Relaxed crystal structures

La2Mn3Pd9P4Te3 (P-6), relaxed in PBEsol:
{"group": "P-6", "cell": {"a": 10.077, "c": 4.156}, "sites": [["La", "1a", 0, 0, 0], ["La", "1d", "1/3", "2/3", 0.5], ["Mn", "3j", 0.4788, 0.2287, 0], ["Pd", "3j", 0.0582, 0.7214, 0], ["Pd", "3k", 0.0364, 0.256, 0.5], ["Pd", "3k", 0.5046, 0.4364, 0.5], ["P", "1f", "2/3", "1/3", 0.5], ["Te", "3j", 0.078, 0.4475, 0], ["P", "3k", 0.2535, 0.2118, 0.5]]}

SrLaMn3Pd9Sb3P4 (P-6), relaxed in r2SCAN:
{"group": "P-6", "cell": {"a": 10.17, "c": 4.212}, "sites": [["La", "1a", 0, 0, 0], ["Sr", "1d", "1/3", "2/3", 0.5], ["Mn", "3j", 0.4674, 0.2361, 0], ["Pd", "3j", 0.0761, 0.7255, 0], ["Pd", "3k", 0.0211, 0.2514, 0.5], ["Pd", "3k", 0.5032, 0.4366, 0.5], ["P", "1f", "2/3", "1/3", 0.5], ["Sb", "3j", 0.0668, 0.4422, 0], ["P", "3k", 0.2466, 0.2224, 0.5]]}
